Relaxed point defects in PbZrO3 (P21/c)

Each is one defect in a periodic cell, named by the atoms that it adds and removes. Nearby atoms may have rearranged, and its site needn't be the most stable one. Unless it was free, the lattice is the bulk crystal's, which may come from another functional.

N in place of one O atom (NO47Pb16Zr16, charge +1), loosely relaxed in r2SCAN+rVV10:
80
Lattice="-0.7867 0 10.8324 -9.9847 0 -5.3585 -0.3934 -10.5688 5.4162" pbc="T T T"
Zr -8.599 -0.013 -4.551
O -7.882 -1.403 -3.07
Zr -8.874 -2.88 -1.655
Pb -6.699 -0.105 -1.553
O -10.005 -4.351 -0.744
O -8.06 -1.336 -0.321
O -8.087 -6.673 -0.191
O -7.602 -3.968 -0.092
O -2.805 -1.29 0.141
O -0.39 -0.986 0.776
Zr -9.054 -5.074 1.09
Pb -6.671 -2.44 1.236
Pb -6.831 -7.79 1.34
Pb -3.904 -5.111 1.515
Zr -1.528 -2.445 1.709
O -9.721 -8.894 1.998
O -10.205 -3.611 1.96
O -8.26 -1.284 2.397
N -8.313 -9.159 2.467
O -8.343 -6.464 2.57
O -7.752 -3.915 2.603
O -2.981 -6.613 2.881
O -2.974 -1.31 2.862
O -2.497 -4 3.035
O -0.573 -6.989 3.533
O -0.56 -1.69 3.509
Zr -9.253 -2.879 3.745
Pb -6.816 -0.187 3.897
Zr -9.311 -7.976 3.989
Pb -6.86 -5.422 3.984
Pb -4.074 -8.112 4.207
Pb -4.07 -2.816 4.2
Zr -1.703 -5.494 4.412
Zr -1.685 -0.209 4.415
O -10.4 -9.588 4.688
O -10.394 -4.348 4.673
O -8.372 -1.409 5.069
O -8.416 -6.585 5.256
O -7.993 -3.973 5.328
O -7.987 -9.188 5.354
O -3.185 -6.594 5.605
O -3.169 -1.314 5.569
O -2.696 -3.933 5.746
O -2.607 -9.183 5.76
O -0.753 -6.275 6.237
O -0.755 -0.959 6.221
Zr -9.456 -10.353 6.494
Zr -9.451 -5.081 6.515
Pb -7.025 -2.546 6.702
Pb -7.044 -7.736 6.758
Pb -4.237 -10.359 6.911
Pb -4.294 -5.061 6.91
Zr -1.969 -7.646 7.12
Zr -1.904 -2.433 7.11
O -10.589 -8.879 7.382
O -10.611 -3.611 7.384
O -8.67 -6.592 7.918
O -8.177 -9.251 8.006
O -8.173 -4.005 8.041
O -3.403 -6.599 8.254
O -3.371 -1.327 8.267
O -2.811 -9.263 8.431
O -2.912 -3.99 8.457
O -1.046 -6.99 8.928
O -0.953 -1.696 8.925
Zr -9.641 -8.151 9.194
Pb -7.284 -5.495 9.444
Pb -4.448 -8.122 9.64
Pb -4.493 -2.805 9.618
Zr -2.127 -5.453 9.845
Zr -2.12 -0.216 9.794
O -10.787 -9.655 10.051
O -8.324 -9.31 10.654
O -3.579 -6.589 10.995
O -3.082 -9.214 11.161
O -3.116 -3.918 11.158
O -1.143 -6.265 11.628
Pb -4.679 -10.387 12.313
Zr -2.295 -7.724 12.545
O -3.301 -9.288 13.863

N in place of one O atom (NO47Pb16Zr16, charge +3, atomic moments summing to 1.5 μB), loosely relaxed in r2SCAN+rVV10:
80
Lattice="-0.7867 0 10.8324 -9.9847 0 -5.3585 -0.3934 -10.5688 5.4162" pbc="T T T"
Zr -8.539 -0.167 -4.299
O -7.718 -1.407 -2.938
Zr -8.832 -2.876 -1.601
Pb -6.526 -0.101 -1.403
O -10.009 -4.308 -0.712
O -8.01 -1.331 -0.252
O -8.046 -6.634 -0.217
O -7.599 -3.971 -0.057
O -2.824 -1.362 0.175
N -10.299 -8.827 0.78
O -0.387 -0.891 0.754
Zr -9.089 -5.076 1.092
Pb -6.859 -7.865 1.3
Pb -6.666 -2.469 1.299
Pb -3.853 -5.133 1.5
Zr -1.498 -2.465 1.729
O -10.223 -3.596 1.996
O -8.32 -6.589 2.505
O -8.244 -1.272 2.489
O -8.234 -9.298 2.616
O -7.817 -3.962 2.617
O -2.916 -6.636 2.86
O -2.908 -1.317 2.89
O -2.475 -3.982 3.016
O -0.474 -6.869 3.438
O -0.462 -1.622 3.454
Zr -9.269 -2.869 3.768
Zr -9.247 -7.979 3.975
Pb -6.828 -5.426 3.951
Pb -6.864 -0.17 3.979
Pb -4.143 -8.086 4.137
Pb -4.057 -2.799 4.202
Zr -1.7 -5.473 4.399
Zr -1.655 -0.2 4.425
O -10.385 -9.549 4.705
O -10.381 -4.353 4.68
O -0.373 -9.134 4.899
O -8.355 -6.61 5.219
O -8.426 -1.44 5.201
O -7.966 -3.992 5.325
O -7.963 -9.2 5.378
O -3.259 -6.558 5.552
O -3.145 -1.303 5.586
O -2.871 -9.21 5.732
O -2.687 -3.91 5.73
O -0.823 -6.243 6.212
O -0.707 -0.989 6.189
Zr -9.423 -10.375 6.513
Zr -9.425 -5.074 6.493
Pb -6.943 -7.754 6.724
Pb -6.937 -2.624 6.723
Pb -4.298 -5.006 6.9
Pb -4.32 -10.415 6.986
Zr -2.147 -7.62 7.064
Zr -1.902 -2.419 7.113
O -10.562 -3.601 7.388
O -10.601 -9 7.556
O -8.573 -6.58 7.886
O -8.102 -9.205 8.026
O -8.151 -4.008 8.063
O -3.454 -6.559 8.281
O -3.419 -1.367 8.303
O -2.838 -9.247 8.413
O -2.863 -3.997 8.451
O -0.993 -7.073 8.79
O -0.944 -1.577 8.943
Zr -9.527 -7.981 9.089
Pb -7.206 -5.43 9.49
Pb -4.487 -2.92 9.643
Pb -4.446 -8.131 9.673
Zr -2.079 -5.514 9.81
Zr -2.295 -0.283 9.806
O -8.611 -9.367 10.677
O -3.504 -6.613 10.993
O -3.051 -9.228 11.172
O -3.043 -3.967 11.153
O -1.029 -6.384 11.533
Pb -4.674 -10.397 12.3
Zr -2.252 -7.742 12.541
O -3.302 -9.318 13.884

N in place of one O atom (NO47Pb16Zr16, charge +2, atomic moments summing to 0.7 μB), loosely relaxed in r2SCAN+rVV10:
80
Lattice="-0.7867 0 10.8324 -9.9847 0 -5.3585 -0.3934 -10.5688 5.4162" pbc="T T T"
Zr -8.57 -0.058 -4.332
O -7.764 -1.379 -2.956
Zr -8.835 -2.866 -1.618
Pb -6.528 -0.117 -1.415
O -10.004 -4.307 -0.723
O -10.288 -9.282 -0.395
O -8.026 -1.333 -0.261
O -8.059 -6.628 -0.203
O -7.593 -3.964 -0.071
O -2.818 -1.344 0.166
O -0.376 -0.983 0.764
N -10.325 -8.939 0.942
Zr -9.086 -5.063 1.086
Pb -6.818 -7.821 1.319
Pb -6.667 -2.462 1.287
Pb -3.858 -5.127 1.483
Zr -1.506 -2.467 1.716
O -10.211 -3.575 1.983
O -8.314 -6.565 2.515
O -8.24 -1.273 2.46
O -8.142 -9.269 2.648
O -7.806 -3.949 2.617
O -2.934 -6.626 2.847
O -2.927 -1.325 2.88
O -2.495 -3.992 3.019
O -0.509 -6.895 3.464
O -0.493 -1.649 3.472
Zr -9.27 -2.853 3.77
Zr -9.228 -7.988 3.962
Pb -6.835 -5.411 3.967
Pb -6.859 -0.169 3.977
Pb -4.142 -8.088 4.132
Pb -4.063 -2.803 4.204
Zr -1.702 -5.462 4.393
Zr -1.659 -0.197 4.407
O -10.371 -9.562 4.683
O -10.381 -4.36 4.667
O -8.359 -6.614 5.229
O -8.426 -1.4 5.153
O -7.982 -3.977 5.329
O -7.958 -9.21 5.399
O -3.236 -6.571 5.539
O -3.147 -1.301 5.577
O -2.883 -9.22 5.709
O -2.692 -3.909 5.732
O -0.813 -6.207 6.216
O -0.72 -0.971 6.189
Zr -9.431 -10.374 6.516
Zr -9.439 -5.079 6.497
Pb -6.982 -2.57 6.711
Pb -6.983 -7.751 6.763
Pb -4.284 -5.034 6.912
Pb -4.323 -10.415 6.972
Zr -2.071 -7.656 7
Zr -1.9 -2.41 7.113
O -10.582 -3.628 7.395
O -10.618 -8.999 7.556
O -8.633 -6.596 7.912
O -8.155 -4.003 8.048
O -8.144 -9.211 8.054
O -3.418 -6.567 8.281
O -3.397 -1.345 8.298
O -2.834 -9.264 8.396
O -2.858 -3.991 8.448
O -0.97 -7.081 8.792
O -0.937 -1.579 8.928
Zr -9.581 -8.029 9.16
Pb -7.24 -5.447 9.468
Pb -4.43 -8.123 9.634
Pb -4.469 -2.89 9.629
Zr -2.078 -5.531 9.793
Zr -2.244 -0.252 9.831
O -8.498 -9.316 10.714
O -3.514 -6.613 10.987
O -3.051 -3.966 11.144
O -3.049 -9.225 11.157
O -1.047 -6.379 11.537
Pb -4.666 -10.391 12.301
Zr -2.267 -7.744 12.546
O -3.311 -9.302 13.87

N in place of one O atom (NO47Pb16Zr16, charge -1), loosely relaxed in r2SCAN+rVV10:
80
Lattice="-0.7867 0 10.8324 -9.9847 0 -5.3585 -0.3934 -10.5688 5.4162" pbc="T T T"
O -7.889 -1.328 -2.988
Zr -8.867 -2.865 -1.64
Pb -6.492 -0.215 -1.452
O -9.989 -4.354 -0.777
O -8.077 -6.633 -0.313
O -8.083 -1.36 -0.273
O -7.568 -3.969 -0.087
O -2.797 -1.316 0.145
O -0.388 -0.944 0.816
Zr -9.057 -10.366 1.062
Zr -9.015 -5.107 1.103
Pb -6.693 -7.722 1.298
Pb -6.687 -2.43 1.271
Pb -3.888 -5.102 1.502
Zr -1.51 -2.441 1.696
O -10.185 -8.868 1.933
O -10.176 -3.587 1.952
O -8.28 -1.249 2.437
N -8.197 -6.572 2.458
O -7.784 -9.329 2.59
O -7.749 -3.87 2.63
O -2.985 -6.611 2.863
O -2.975 -1.326 2.851
O -2.499 -4.001 3.033
O -0.592 -6.999 3.532
O -0.58 -1.712 3.526
Zr -9.195 -8.089 3.735
Zr -9.251 -2.853 3.777
Pb -6.891 -5.497 3.935
Pb -6.898 -0.166 3.972
Pb -4.08 -8.107 4.202
Pb -4.076 -2.82 4.2
Zr -1.693 -5.49 4.417
Zr -1.685 -0.199 4.403
O -10.374 -9.638 4.643
O -10.398 -4.348 4.651
O -8.46 -1.352 5.144
O -8.481 -6.65 5.21
O -7.948 -9.253 5.299
O -8.013 -3.969 5.322
O -3.18 -6.603 5.574
O -3.165 -1.316 5.564
O -2.697 -9.212 5.737
O -2.694 -3.927 5.74
O -0.774 -6.215 6.243
O -0.766 -0.937 6.236
Zr -9.454 -10.339 6.459
Zr -9.456 -5.088 6.483
Pb -7.085 -7.729 6.684
Pb -7.092 -2.477 6.677
Pb -4.27 -10.383 6.912
Pb -4.275 -5.104 6.909
Zr -1.889 -7.721 7.119
Zr -1.884 -2.441 7.115
O -10.592 -8.862 7.355
O -10.59 -3.586 7.36
O -8.673 -6.569 7.863
O -8.182 -9.223 8.014
O -8.183 -3.973 8.03
O -3.371 -6.614 8.277
O -3.366 -1.337 8.271
O -2.883 -9.287 8.444
O -2.879 -4.004 8.448
O -0.969 -1.703 8.942
O -0.973 -7.003 8.955
Zr -9.652 -8.129 9.192
Pb -7.282 -5.477 9.397
Pb -4.474 -8.112 9.616
Pb -4.467 -2.834 9.609
Zr -2.096 -5.502 9.82
Zr -2.101 -0.211 9.82
O -10.793 -9.634 10.063
O -8.401 -9.245 10.723
O -3.587 -6.597 10.984
O -3.094 -9.209 11.153
O -3.1 -3.928 11.155
O -1.186 -6.219 11.66
Pb -4.669 -10.396 12.319
Zr -2.304 -7.721 12.531
O -3.294 -9.289 13.86

N in place of one O atom (NO47Pb16Zr16, atomic moments summing to 0.7 μB), loosely relaxed in r2SCAN+rVV10:
80
Lattice="-0.7867 0 10.8324 -9.9847 0 -5.3585 -0.3934 -10.5688 5.4162" pbc="T T T"
O -7.877 -1.293 -2.981
Zr -8.861 -2.843 -1.664
Pb -6.491 -0.189 -1.445
O -9.998 -4.341 -0.803
O -8.072 -6.651 -0.252
O -8.07 -1.355 -0.27
O -7.581 -3.956 -0.119
O -2.788 -1.313 0.148
O -0.379 -0.934 0.815
Zr -9.068 -5.04 1.035
Zr -9.052 -10.36 1.056
Pb -6.627 -7.76 1.268
Pb -6.689 -2.455 1.264
Pb -3.873 -5.099 1.487
Zr -1.509 -2.433 1.689
O -10.18 -8.86 1.941
O -10.192 -3.566 1.942
N -8.284 -6.586 2.419
O -8.269 -1.293 2.437
O -7.778 -9.264 2.591
O -7.79 -3.971 2.611
O -2.973 -6.613 2.852
O -2.98 -1.329 2.853
O -2.496 -3.998 3.02
O -0.572 -6.991 3.522
O -0.579 -1.706 3.518
Zr -9.251 -8.142 3.776
Zr -9.259 -2.845 3.771
Pb -6.826 -5.439 3.986
Pb -6.882 -0.186 3.971
Pb -4.069 -8.114 4.196
Pb -4.074 -2.825 4.193
Zr -1.706 -5.493 4.396
Zr -1.708 -0.21 4.403
O -10.383 -4.343 4.648
O -10.391 -9.658 4.656
O -8.447 -6.616 5.113
O -8.464 -1.355 5.146
O -7.979 -9.246 5.31
O -7.967 -3.96 5.309
O -3.188 -6.598 5.56
O -3.188 -1.316 5.566
O -2.692 -9.208 5.735
O -2.696 -3.924 5.729
O -0.786 -6.208 6.225
O -0.779 -0.945 6.234
Zr -9.46 -10.368 6.472
Zr -9.447 -5.071 6.468
Pb -7.079 -7.749 6.684
Pb -7.078 -2.454 6.684
Pb -4.27 -10.381 6.909
Pb -4.268 -5.101 6.905
Zr -1.895 -7.714 7.112
Zr -1.911 -2.434 7.112
O -10.577 -3.574 7.34
O -10.581 -8.872 7.361
O -8.662 -6.577 7.846
O -8.176 -9.248 8.017
O -8.176 -3.965 8.011
O -3.373 -6.609 8.269
O -3.374 -1.326 8.278
O -2.887 -9.286 8.441
O -2.884 -4 8.442
O -0.971 -1.699 8.942
O -0.985 -7.007 8.956
Zr -9.646 -8.14 9.187
Pb -7.284 -5.471 9.386
Pb -4.465 -8.111 9.612
Pb -4.467 -2.829 9.612
Zr -2.095 -5.497 9.816
Zr -2.098 -0.205 9.821
O -10.776 -9.628 10.067
O -8.365 -9.255 10.724
O -3.568 -6.598 10.979
O -3.086 -3.926 11.147
O -3.091 -9.211 11.151
O -1.157 -6.225 11.646
Pb -4.666 -10.384 12.325
Zr -2.288 -7.722 12.525
O -3.277 -9.284 13.859
